Relaxed surfaces of HoAu3Al7 (R-3c)

Miller indices refer to the conventional cell with roughly a = 8.0 Å, c = 20.9 Å. A slab's termination, or an adsorbate's site, needn't be the most stable one. Unless it was free, the lattice is the bulk crystal's, which may come from another functional.

A (11-23) slab (42 Al, 18 Au and 6 Ho atoms), relaxed in PBEsol with the first 24 atoms held:
66
Lattice="8.3662 0 0 3.8279 13.3229 0 0 0 25.4151" pbc="T T F"
Al 10.48 7.513 10.803
Ho 8.721 4.706 11.141
Al 6.963 1.898 11.478
Al 9.959 12.544 11.584
Al 2.78 2.588 11.81
Al 7.129 12.448 11.784
Al 3.495 5.298 11.916
Al 4.361 13.17 12.009
Au 7.3 9.921 12.528
Au 4.716 1.11 12.617
Au 5.959 5.438 12.617
Al 7.678 7.336 12.897
Ho 4.538 8.311 12.876
Al 9.764 9.287 12.856
Au 8.899 2.189 13.136
Au 11.484 11.185 13.136
Au 10.142 6.701 13.225
Al 4.716 3.453 13.744
Al 5.581 11.325 13.836
Al 2.469 0.712 13.942
Al 1.948 4.175 13.968
Al 7.484 4.078 14.168
Al 6.652 1.402 14.274
Ho 8.721 11.917 14.612
Ho 4.29 10.905 7.993
Al 7.143 5.206 8.326
Al 6.589 8.827 8.261
Al 10.36 8.929 8.317
Al 4.611 5.893 8.435
Al 1.985 5.774 8.511
Al 7.375 11.4 8.481
Au 7.417 2.751 9.133
Au 8.487 7.286 9.063
Au 9.857 11.534 9.089
Al 1.472 2.03 9.273
Al 7.676 0.169 9.379
Ho 4.576 1.039 9.524
Au 4.322 8.27 9.525
Au 3.169 3.875 9.663
Au 5.655 12.867 9.697
Al 5.614 4.102 10.348
Al 8.477 9.61 10.285
Al 6.286 6.856 10.434
Al 5.743 10.276 10.547
Al 2.976 10.179 10.74
Al 6.997 9.072 14.912
Al 6.038 6.378 15.063
Al 3.362 6.299 15.267
Al 11.133 9.812 15.31
Al 8.981 7.054 15.442
Al 11.827 12.531 15.411
Au 3.395 3.719 16.016
Au 4.772 8.419 16.141
Au 5.91 12.739 16.094
Ho 0.654 2.257 16.244
Al 5.91 3.21 16.405
Al 3.781 1.261 16.523
Au 6.208 0.589 16.632
Au 7.675 5.08 16.571
Au 8.939 9.365 16.657
Al 1.74 5.201 17.222
Al 6.971 10.733 17.202
Al 7.044 7.61 17.338
Al 2.548 7.884 17.401
Al 4.385 10.75 17.365
Al 10.248 11.443 17.434

A (11-23) slab (42 Al, 18 Au and 6 Ho atoms), relaxed in PBEsol with the first 24 atoms held:
66
Lattice="8.3662 0 0 3.8279 13.3229 0 0 0 25.6467" pbc="T T F"
Al 2.946 10.19 11.035
Al 10.48 7.513 11.141
Ho 8.721 4.706 11.478
Al 6.963 1.898 11.816
Al 9.959 12.544 11.922
Al 2.78 2.588 12.148
Al 7.129 12.448 12.122
Al 3.495 5.298 12.254
Al 4.361 13.17 12.346
Au 7.3 9.921 12.866
Au 4.716 1.11 12.954
Au 5.959 5.438 12.954
Al 7.678 7.336 13.235
Ho 4.538 8.311 13.214
Al 9.764 9.287 13.193
Au 8.899 2.189 13.474
Au 11.484 11.185 13.474
Au 10.142 6.701 13.562
Al 4.716 3.453 14.082
Al 5.581 11.325 14.174
Al 2.469 0.712 14.28
Al 1.948 4.175 14.306
Al 7.484 4.078 14.506
Al 6.652 1.402 14.612
Al 1.719 0.167 7.622
Ho 4.262 10.874 8.227
Al 6.571 8.823 8.623
Al 10.324 8.949 8.642
Al 7.157 5.223 8.676
Al 7.325 11.424 8.708
Al 4.619 5.881 8.774
Al 1.994 5.811 8.857
Al 1.53 2.156 9.321
Au 8.474 7.309 9.423
Au 9.813 11.575 9.415
Au 7.432 2.759 9.461
Al 7.701 0.183 9.574
Ho 4.559 1.058 9.805
Au 4.3 8.255 9.846
Au 3.18 3.914 10.026
Au 5.633 12.836 10.164
Al 8.463 9.665 10.615
Al 5.629 4.106 10.7
Al 6.278 6.861 10.784
Al 5.701 10.287 10.891
Ho 8.68 11.926 14.993
Al 7.01 8.992 15.266
Al 6.119 6.391 15.472
Al 3.401 6.298 15.587
Al 11.155 9.858 15.602
Al 8.896 7.048 15.846
Al 11.836 12.542 15.757
Au 3.402 3.715 16.351
Au 4.749 8.452 16.366
Au 5.916 12.751 16.441
Ho 0.682 2.213 16.589
Al 5.897 3.177 16.738
Al 3.776 1.265 16.89
Au 7.755 4.925 16.863
Au 8.964 9.451 16.866
Au 6.194 0.571 16.973
Al 6.886 10.65 17.429
Al 1.779 5.222 17.548
Al 2.526 7.954 17.667
Al 4.361 10.717 17.724
Al 10.245 11.449 17.791

A (10-11) slab (28 Al, 12 Au and 4 Ho atoms), relaxed in PBEsol with the first 16 atoms held:
44
Lattice="8.0032 0 0 -4.0016 7.3472 0 0 0 28.625" pbc="T T F"
Al 4.872 5.464 12.189
Al 2.384 0.515 12.316
Al -0.748 1.999 12.819
Au 2.702 6.841 12.79
Ho 0 5.168 13.283
Al 4.75 0.989 13.746
Au 5.301 3.494 13.775
Al 1.618 2.473 14.249
Al 3.132 4.871 14.376
Al 0 0.202 14.927
Au 2.6 0.202 14.927
Al -0.87 2.881 15.479
Al -2.384 5.278 15.605
Au 1.3 4.258 16.08
Al 0.748 6.763 16.109
Ho 4.002 2.584 16.572
Al 5.688 0.286 7.913
Au 2.756 5.469 8.519
Al 0.268 5.462 8.614
Al 3.155 0.789 8.847
Al 1.783 3.041 9.026
Al 4.808 4.53 9.502
Au 5.424 2.074 9.58
Ho 0.073 0.394 10.029
Al -0.666 3.542 10.277
Au -1.327 6.086 10.46
Al 4.889 0.059 11.048
Al 2.442 5 11.059
Al 4.011 2.774 11.619
Au 1.377 2.785 11.671
Al 3.242 5.756 17.034
Au 6.65 0.921 17.05
Al -1.632 7.267 17.506
Al 0.852 2.262 17.634
Al -0.071 4.873 18.116
Au -2.669 5.01 18.326
Al 4.857 0.442 18.907
Al 6.366 2.741 19
Au 2.578 1.609 19.443
Al 3.262 4.083 19.502
Ho 7.88 0.041 19.687
Au 1.341 5.629 20.137
Al -1.189 6.377 20.186
Al 0.648 3.141 20.314

A (21-31) slab (56 Al, 24 Au and 8 Ho atoms), relaxed in PBEsol with the first 37 atoms held:
88
Lattice="8.3662 0 0 -3.1176 17.7898 0 0 0 25.4766" pbc="T T F"
Al 1.398 5.904 10.821
Al 0.533 9.345 10.919
Al 2.824 16.671 10.889
Au 5.071 15.29 10.986
Al 1.753 11.925 11.217
Au 1.421 1.594 11.375
Al 5.776 3.439 11.515
Al 2.946 3.655 11.465
Al -1.048 14.007 11.504
Ho 4.538 6.53 11.569
Al 3.301 9.621 11.623
Al -1.359 16.843 11.635
Al 6.131 9.405 11.673
Au -0.711 11.466 11.764
Al 7.323 1.135 11.922
Al 0.178 3.715 12.219
Al 3.135 14.179 12.25
Au 0.888 15.56 12.153
Al -0.688 7.156 12.317
Au 1.776 7.809 12.608
Ho 4.183 0.9 12.869
Au 3.472 11.781 13.13
Al 5.936 12.434 13.42
Al 2.114 5.411 13.488
Al 5.071 15.875 13.519
Au 4.361 4.03 13.585
Al 1.043 0.665 13.816
Au 5.959 8.124 13.974
Al 6.608 2.747 14.103
Al 1.948 9.969 14.114
Al -0.882 10.185 14.065
Al 6.297 5.583 14.234
Ho 0.71 13.06 14.168
Al -0.527 16.151 14.222
Al 2.303 15.935 14.272
Au 6.945 0.206 14.363
Al 3.495 7.665 14.521
Ho 0.313 5.653 7.937
Au -0.389 16.568 8.2
Al 2.18 17.097 8.192
Al 5.599 5.331 8.427
Au 0.581 8.512 8.529
Al 4.361 2.981 8.721
Al 3.668 14.951 8.732
Al 2.907 7.515 8.782
Al -1.962 14.71 8.811
Au 2.257 12.846 8.924
Al 1.523 2.855 8.966
Al 7.219 3.123 8.956
Al -1.384 10.215 8.981
Al 2.444 10.314 8.966
Au 3.033 5.025 9.083
Ho 5.237 17.711 9.079
Al -0.366 12.585 9.186
Al 6.744 7.541 9.385
Al 3.146 0.758 9.617
Au 4.702 9.134 9.555
Al 0.987 14.959 9.611
Au 5.69 1.264 9.95
Ho 4.885 12.212 10.227
Au 7.278 5.272 10.588
Au 0.181 4.277 14.732
Al 4.678 10.212 14.697
Al 2.412 2.913 14.82
Al 3.9 13.6 14.981
Au -2.036 14.324 15.139
Ho 0.344 7.359 15.512
Au 2.71 0.519 15.785
Al 5.238 1.032 16.116
Al 4.257 4.628 16.129
Al -1.645 11.986 16.15
Au 0.493 10.453 16.18
Au 2.149 14.551 16.502
Al 5.608 7.006 16.557
Ho 0.012 1.84 16.66
Al 3.731 16.673 16.746
Au 2.984 6.732 16.807
Al 2.673 9.234 16.826
Al 6.654 9.353 16.819
Al 2.344 12.04 16.807
Al -1.994 16.474 16.75
Al 7.215 4.869 16.91
Al 1.574 4.623 16.987
Al -0.319 14.294 16.989
Au 4.598 10.918 17.102
Al 0.91 16.629 17.132
Al 3.068 2.484 17.524
Au 5.639 3.017 17.524

A (11-20) slab (42 Al, 18 Au and 6 Ho atoms), relaxed in PBEsol with the first 25 atoms held:
66
Lattice="8.3662 0 0 0.7103 11.5559 0 0 0 27.2426" pbc="T T F"
Au 0.178 2.889 11.569
Au 5.959 6.79 11.672
Au 3.472 10.544 11.672
Al 3.495 6.22 12.101
Al 5.936 11.114 12.101
Al 1.948 8.556 12.223
Al 7.484 8.778 12.223
Ho 0 0 12.971
Al 4.361 2.889 12.971
Ho 0.355 5.778 12.971
Al 4.716 8.667 12.971
Al 1.592 2.778 13.719
Al 7.129 3 13.719
Al 3.14 0.442 13.841
Al 5.581 5.336 13.841
Au 5.604 1.012 14.271
Au 3.117 4.766 14.271
Au 0.533 8.667 14.373
Al 2.78 7.3 14.589
Al 6.652 10.034 14.589
Al 6.963 7.3 15.355
Al 2.469 10.034 15.355
Au 4.716 8.667 15.571
Au 1.421 1.012 15.673
Au 7.3 4.766 15.673
Au 1.484 1.023 7.918
Au 7.237 4.755 7.918
Al 7.246 0.57 8.05
Al 1.475 5.208 8.05
Al 5.724 2.737 8.116
Al 2.997 3.041 8.116
Al 0.178 2.889 8.987
Ho 4.184 0.112 9.063
Ho 4.538 5.666 9.063
Al 0.533 8.667 9.332
Al 6.038 8.542 9.61
Al 3.393 8.792 9.61
Al 7.671 6.348 9.758
Al 1.761 10.985 9.758
Au 1.862 6.744 10.207
Au 7.57 10.59 10.207
Au 4.361 2.889 10.404
Al 6.584 1.562 10.607
Al 2.137 4.216 10.607
Al 2.402 1.505 11.337
Al 6.319 4.273 11.337
Al 7.345 0.523 16.084
Al 1.376 5.255 16.084
Al 5.753 2.774 16.215
Al 2.968 3.003 16.215
Al 0.178 2.889 16.842
Ho 4.558 5.806 16.98
Al 0.533 8.667 17.049
Ho 4.874 11.528 16.98
Al 6.097 8.556 17.803
Al 3.335 8.778 17.803
Al 7.642 6.314 17.914
Al 1.79 11.02 17.914
Au 1.878 6.745 18.063
Au 7.554 10.588 18.063
Au 4.361 2.889 18.364
Al 6.5 1.443 18.68
Al 2.221 4.335 18.68
Al 2.277 1.584 18.843
Al 6.445 4.194 18.843
Au 0.178 2.889 19.338

A (01-12) slab (28 Al, 12 Au and 4 Ho atoms), relaxed in PBEsol with the first 18 atoms held:
44
Lattice="8.0032 0 0 0 8.3662 0 0 0 26.3863" pbc="T T F"
Al 0.748 1.592 11.46
Al 3.254 5.776 11.46
Al 4.002 0.178 11.571
Au 6.601 0.178 11.571
Al 0 4.361 11.571
Au 5.404 4.361 11.571
Al 3.254 2.946 11.682
Al 0.748 7.129 11.682
Al 5.62 2.114 12.938
Al 6.385 6.297 12.938
Au 1.3 3.117 13.448
Au 2.702 7.3 13.448
Al 3.132 1.398 14.018
Al 0.87 5.581 14.018
Ho 0 0.355 14.46
Ho 4.002 4.538 14.46
Al 7.133 3.495 14.902
Al 4.872 7.678 14.902
Au 6.557 2.868 7.87
Au 5.448 7.051 7.87
Al 4.762 1.112 8.139
Al 7.242 5.295 8.139
Ho 0.002 0.037 8.816
Ho 3.999 4.22 8.816
Al 0.869 3.165 9.098
Al 3.133 7.348 9.098
Au 2.684 1.463 9.617
Au 1.317 5.646 9.617
Al 6.375 2.396 10.278
Al 5.63 6.579 10.278
Au 5.306 1.769 15.437
Au 6.699 5.952 15.437
Al 1.589 2.787 16.002
Al 2.413 6.971 16.002
Al 7.256 2.013 17.272
Al 4.748 6.196 17.272
Au 1.352 0.509 17.416
Al 4.154 0.49 17.393
Au 2.65 4.692 17.416
Al 7.851 4.673 17.393
Al 4.909 3.33 17.471
Al 7.096 7.513 17.471
Al 2.609 2.399 18.543
Al 1.393 6.582 18.543

A (10-10) slab (70 Al, 30 Au and 10 Ho atoms), relaxed in PBEsol:
110
Lattice="8.0032 0 0 0 20.9234 0 0 0 26.47" pbc="T T F"
Al 5.494 2.737 8.135
Al 2.509 13.199 8.135
Al 5.019 7.793 8.349
Al 2.984 18.255 8.349
Al 6.428 9.949 8.421
Al 1.576 20.411 8.421
Al 0.024 1.786 8.484
Al 7.98 12.247 8.484
Al 1.569 4.092 8.621
Au 5.381 5.246 8.612
Al 6.434 14.554 8.621
Au 2.622 15.708 8.612
Au 2.676 1.836 8.739
Au 5.328 12.297 8.739
Ho 0.009 6.946 8.767
Ho 7.994 17.408 8.767
Au 2.568 8.548 8.936
Au 5.435 19.01 8.936
Al 3.059 6.145 9.329
Al 4.944 16.607 9.329
Al 4.72 0.49 9.437
Al 3.283 10.952 9.437
Al 7.199 4.129 9.942
Al 0.671 9.896 9.865
Al 0.804 14.591 9.942
Al 7.333 20.358 9.865
Au 6.722 1.747 10.829
Au 1.281 12.208 10.829
Ho 4.006 3.489 10.906
Al 5.628 6.331 10.885
Au 6.617 8.707 10.938
Ho 3.997 13.951 10.906
Al 2.376 16.793 10.885
Au 1.386 19.169 10.938
Al 2.392 0.585 10.992
Au 1.321 5.236 11.047
Al 4.037 8.721 11.019
Al 5.611 11.047 10.992
Au 6.682 15.698 11.047
Al 3.966 19.182 11.019
Al 0.893 2.865 11.842
Al 0.802 7.65 11.758
Al 7.11 13.327 11.842
Al 7.202 18.112 11.758
Al 4.892 0.624 12.265
Al 3.111 11.086 12.265
Al 3.246 6.345 12.353
Al 4.757 16.807 12.353
Al 6.417 2.87 13.132
Al 1.586 13.331 13.132
Ho 0 0 13.235
Al 0.004 5.231 13.235
Au 5.394 5.231 13.235
Au 2.707 8.72 13.212
Ho 0 10.462 13.235
Au 2.609 15.693 13.235
Al 8 15.693 13.235
Au 5.297 19.182 13.212
Au 2.707 1.741 13.258
Al 6.417 7.592 13.338
Au 5.297 12.203 13.258
Al 1.586 18.054 13.338
Al 3.246 4.117 14.117
Al 4.757 14.579 14.117
Al 4.892 9.838 14.205
Al 3.111 20.3 14.205
Al 0.893 7.597 14.628
Al 7.11 18.058 14.628
Al 0.802 2.811 14.712
Al 7.202 13.273 14.712
Au 1.321 5.226 15.423
Au 6.682 15.687 15.423
Al 4.037 1.741 15.451
Au 6.617 1.755 15.532
Al 2.392 9.877 15.478
Au 1.386 12.217 15.532
Al 3.966 12.203 15.451
Al 5.611 20.338 15.478
Al 5.628 4.131 15.585
Ho 4.006 6.972 15.563
Au 6.722 8.715 15.641
Al 2.376 14.592 15.585
Ho 3.997 17.434 15.563
Au 1.281 19.177 15.641
Al 7.199 6.332 16.528
Al 0.804 16.794 16.528
Al 0.671 0.566 16.605
Al 7.333 11.028 16.605
Al 4.72 9.972 17.033
Al 3.283 20.434 17.033
Al 3.059 4.316 17.141
Al 4.944 14.778 17.141
Au 2.568 1.913 17.534
Au 5.435 12.375 17.534
Ho 0.009 3.515 17.703
Au 2.676 8.626 17.731
Ho 7.994 13.977 17.703
Au 5.328 19.088 17.731
Al 1.569 6.37 17.849
Al 6.434 16.831 17.849
Au 5.381 5.216 17.858
Au 2.622 15.677 17.858
Al 6.428 0.513 18.049
Al 0.024 8.676 17.986
Al 1.576 10.975 18.049
Al 7.98 19.138 17.986
Al 5.019 2.668 18.121
Al 2.984 13.13 18.121
Al 5.494 7.725 18.335
Al 2.509 18.187 18.335

A (11-23) slab (84 Al, 36 Au and 12 Ho atoms), relaxed in PBEsol:
132
Lattice="13.8619 0 0 -4.6206 16.0818 0 0 0 25.7526" pbc="T T F"
Ho 9.337 6.917 7.988
Al 4.66 2.603 8.311
Al 7.964 4.139 8.261
Al 6.82 8.603 8.326
Al 2.342 10.606 8.303
Al 9.255 0.567 8.412
Al 10.643 4.108 8.438
Al 4.6 5.217 8.415
Al 5.626 12.21 8.358
Al 2.33 13.198 8.36
Al 3.781 7.694 8.512
Al 8.404 12.138 8.585
Al 1.667 15.68 8.566
Au 2.349 1.666 9.125
Au 7.024 1.896 9.074
Au 0.05 9.707 9.127
Au 9.161 9.762 9.1
Au 4.713 9.91 9.075
Au 11.502 1.865 9.204
Al -2.27 15.226 9.2
Al -0.089 0.657 9.346
Al 0.029 7.177 9.285
Al -2.353 8.74 9.352
Ho -0.057 3.91 9.537
Au 6.817 6.168 9.51
Ho -2.358 11.961 9.517
Au -0.029 14.12 9.638
Au 4.472 14.219 9.595
Au 2.258 6.045 9.662
Au 11.602 6.14 9.672
Au 9.35 14.172 9.736
Al 9.241 2.575 10.33
Al 3.164 3.763 10.345
Al 6.935 10.573 10.338
Al 0.858 11.824 10.319
Al 5.995 3.9 10.42
Al 3.67 11.905 10.409
Al 6.874 13.425 10.503
Al 9.147 5.352 10.563
Al 6.082 15.999 10.703
Al 7.873 0.124 10.827
Al 8.295 7.966 10.757
Al 5.511 8.071 10.782
Ho 4.628 0.956 11.086
Ho 2.31 8.988 11.107
Al 1.419 1.853 11.488
Al -0.911 9.918 11.474
Al 12.534 1.881 11.618
Al 10.172 9.944 11.566
Al 11.621 4.615 11.774
Al 0.931 6.067 11.831
Al 9.279 12.67 11.814
Al -1.384 14.125 11.804
Al 1.452 14.199 11.834
Al 3.723 6.127 11.881
Al 11.559 7.46 11.944
Al 9.251 15.501 11.978
Au 4.562 3.818 12.591
Au 9.248 3.774 12.596
Au 6.92 11.813 12.574
Au -2.282 11.852 12.619
Au 2.256 11.879 12.577
Au 0.047 3.805 12.661
Al 9.335 1.225 12.895
Al 6.861 2.69 12.867
Ho 6.931 5.974 12.876
Al 7.001 9.258 12.886
Al 4.527 10.724 12.858
Ho 4.621 14.015 12.876
Au 2.282 0.096 13.133
Au -0.047 8.144 13.091
Au 6.942 0.136 13.179
Au 11.606 0.07 13.175
Au 9.3 8.131 13.162
Au 4.614 8.174 13.157
Al 2.303 4.489 13.809
Al -0.009 12.529 13.775
Al 10.139 5.822 13.872
Al -0.931 5.881 13.921
Al 7.789 13.831 13.918
Al -3.236 13.905 13.949
Al -0.038 15.36 13.939
Al 2.241 7.333 13.979
Al 1.328 10.068 14.135
Al 3.69 2.005 14.186
Al 0.911 2.03 14.278
Al -1.419 10.095 14.265
Ho 11.552 2.961 14.646
Ho 9.234 10.993 14.667
Al 5.989 11.824 14.926
Al 8.35 3.878 14.971
Al 5.567 3.983 14.995
Al 3.159 12.032 15.05
Al 4.715 6.596 15.19
Al 2.367 14.605 15.249
Al 10.192 0.043 15.344
Al 7.867 8.049 15.333
Al 13.004 0.124 15.433
Al 6.927 1.375 15.415
Al 10.698 8.185 15.408
Al 4.621 9.373 15.423
Au -0.109 13.858 16.017
Au 2.26 5.808 16.081
Au 11.604 5.904 16.091
Au 9.271 13.91 16.114
Au 7.044 5.78 16.243
Ho 0.057 8.039 16.215
Au 4.769 13.811 16.158
Ho -2.263 16.069 16.236
Al 2.353 3.209 16.401
Al 0.089 11.291 16.407
Al -0.029 4.772 16.468
Au 2.36 10.084 16.549
Au -0.05 2.241 16.625
Au -2.349 10.283 16.627
Al -2.351 12.804 16.553
Au 9.149 2.038 16.678
Au 4.701 2.186 16.653
Au 6.838 10.053 16.679
Al 10.08 4.254 17.24
Al 7.575 12.351 17.187
Al 0.837 15.892 17.168
Al 9.262 6.731 17.338
Al 3.219 7.841 17.314
Al 4.606 11.381 17.341
Al 11.52 1.343 17.449
Al 7.041 3.346 17.426
Al 9.202 9.345 17.441
Al 6.911 14.832 17.392
Al 3.615 15.821 17.394
Al 5.898 7.809 17.491
Ho 4.525 5.031 17.765

A (21-31) slab (112 Al, 48 Au and 16 Ho atoms), relaxed in PBEsol:
176
Lattice="16.7324 0 0 -3.1176 17.7898 0 0 0 25.7374" pbc="T T F"
Ho 8.699 5.67 7.936
Au -0.415 16.571 8.227
Au 7.975 16.566 8.197
Al 2.149 17.096 8.217
Al 10.543 17.102 8.199
Al 5.667 5.324 8.393
Al 12.732 2.943 8.62
Al 4.341 2.983 8.636
Au 8.971 8.53 8.58
Au 0.656 8.646 8.674
Al 13.858 5.3 8.806
Al 11.266 7.498 8.818
Al -2.003 14.727 8.835
Al 6.363 14.752 8.814
Al 3.638 14.967 8.758
Al 12.015 14.964 8.781
Al 9.885 2.834 8.934
Al 7.233 3.127 8.938
Al 2.96 7.579 8.9
Al 2.569 10.361 8.916
Al 1.519 2.946 9.013
Al 15.595 3.128 8.971
Al -1.42 10.236 8.991
Al 7.066 10.255 9.043
Al 10.814 10.321 8.996
Au 2.233 12.862 8.962
Au 10.595 12.855 8.983
Au 11.353 4.989 9.103
Ho 5.217 17.729 9.074
Ho 13.594 17.743 9.083
Au 3.188 5.078 9.233
Al -0.399 12.613 9.164
Al 7.974 12.661 9.167
Al 6.762 7.558 9.361
Al 3.138 0.784 9.6
Al 11.517 0.76 9.608
Al 15.234 7.606 9.619
Au 13.069 9.119 9.564
Au 4.78 9.194 9.558
Al 0.961 14.969 9.651
Al 9.34 14.984 9.651
Au 5.677 1.287 9.922
Au 14.039 1.262 9.963
Ho 4.894 12.241 10.204
Ho 13.225 12.224 10.241
Au 7.299 5.285 10.586
Au 15.657 5.268 10.584
Al 1.363 6.002 10.697
Al 9.768 5.97 10.852
Al 2.8 16.688 10.923
Al 11.182 16.672 10.92
Al 8.943 9.353 11.017
Au 5.045 15.343 11.009
Au 13.424 15.334 11.034
Al 0.556 9.351 11.076
Al 1.695 11.844 11.212
Al 10.057 11.887 11.27
Au 1.44 1.573 11.37
Au 9.789 1.592 11.35
Al 11.286 3.672 11.434
Al 5.784 3.446 11.474
Al 14.141 3.424 11.48
Al 2.91 3.66 11.465
Ho 4.588 6.546 11.522
Al -1.095 14.029 11.52
Al 7.26 14.05 11.536
Ho 12.895 6.563 11.588
Al 3.327 9.61 11.604
Al 11.658 9.63 11.644
Al -1.33 16.846 11.622
Al 7.03 16.854 11.612
Al 6.141 9.36 11.707
Al 14.453 9.361 11.725
Au -0.789 11.472 11.672
Au 7.592 11.5 11.692
Al 7.314 1.13 11.926
Al 15.694 1.12 11.924
Al 0.205 3.708 12.183
Al 8.548 3.718 12.208
Al 3.108 14.176 12.207
Au 0.87 15.551 12.205
Au 9.238 15.565 12.198
Al -0.669 7.147 12.331
Al 7.697 7.16 12.324
Al 11.487 14.189 12.253
Au 1.819 7.761 12.593
Au 10.163 7.796 12.665
Ho 4.191 0.896 12.864
Ho 12.541 0.904 12.874
Au 3.452 11.794 13.072
Au 11.796 11.829 13.144
Al 5.918 12.43 13.414
Al 14.283 12.443 13.407
Au 4.377 4.025 13.54
Au 12.745 4.039 13.532
Al 2.128 5.401 13.485
Al 10.507 5.414 13.531
Al 5.067 15.872 13.529
Al 13.41 15.882 13.554
Al 1.039 0.681 13.813
Al 9.418 0.67 13.812
Au 6.023 8.09 14.045
Al -0.838 10.229 14.012
Al 7.473 10.23 14.03
Al 6.585 2.736 14.126
Al 14.945 2.744 14.116
Au 14.404 8.118 14.066
Al 1.957 9.96 14.093
Al 10.288 9.98 14.133
Ho 0.72 13.027 14.149
Al 6.355 5.54 14.201
Al 14.709 5.561 14.218
Ho 9.026 13.044 14.216
Al 2.328 15.918 14.303
Al 10.705 15.93 14.272
Al 7.831 16.144 14.263
Al -0.526 16.166 14.258
Au 6.944 0.208 14.387
Au 15.293 0.227 14.368
Al 3.558 7.703 14.467
Al 11.92 7.746 14.526
Au 8.569 4.247 14.728
Au 0.191 4.257 14.704
Al 4.672 10.237 14.721
Al 13.059 10.239 14.662
Al 2.433 2.918 14.818
Al 10.815 2.902 14.814
Al 3.847 13.62 14.886
Al 12.252 13.588 15.04
Au -2.043 14.322 15.154
Au 6.316 14.305 15.151
Ho 8.721 7.349 15.533
Ho 0.39 7.366 15.496
Au 2.693 0.538 15.775
Au 11.055 0.513 15.815
Al 5.216 1.04 16.129
Al 13.595 1.016 16.137
Al 4.275 4.606 16.086
Al 12.653 4.621 16.087
Al -1.619 11.984 16.118
Au 8.835 10.396 16.179
Au 0.546 10.471 16.174
Al 6.853 12.032 16.376
Au 10.427 14.512 16.504
Al 5.64 6.929 16.57
Al 14.014 6.977 16.573
Au 2.261 14.601 16.634
Ho 0.021 1.847 16.654
Ho 8.398 1.861 16.664
Al 2.801 9.269 16.742
Al 6.549 9.335 16.695
Al 15.034 9.354 16.746
Al 12.096 16.644 16.725
Au 3.02 6.735 16.754
Au 11.382 6.728 16.776
Al 11.046 9.229 16.821
Al 10.655 12.012 16.837
Al -1.98 16.462 16.766
Al 6.382 16.463 16.799
Al 3.73 16.756 16.803
Al 7.252 4.838 16.924
Al 15.618 4.863 16.902
Al 2.349 12.093 16.92
Al -0.243 14.29 16.932
Al 1.6 4.626 16.956
Al 9.977 4.623 16.979
Au 12.959 10.944 17.063
Al 0.882 16.647 17.118
Al 9.274 16.607 17.101
Au 4.644 11.061 17.157
Al 7.948 14.266 17.344
Al 3.072 2.488 17.538
Al 11.466 2.494 17.521
Au 5.64 3.024 17.54
Au 14.03 3.019 17.511
Ho 4.916 13.921 17.801
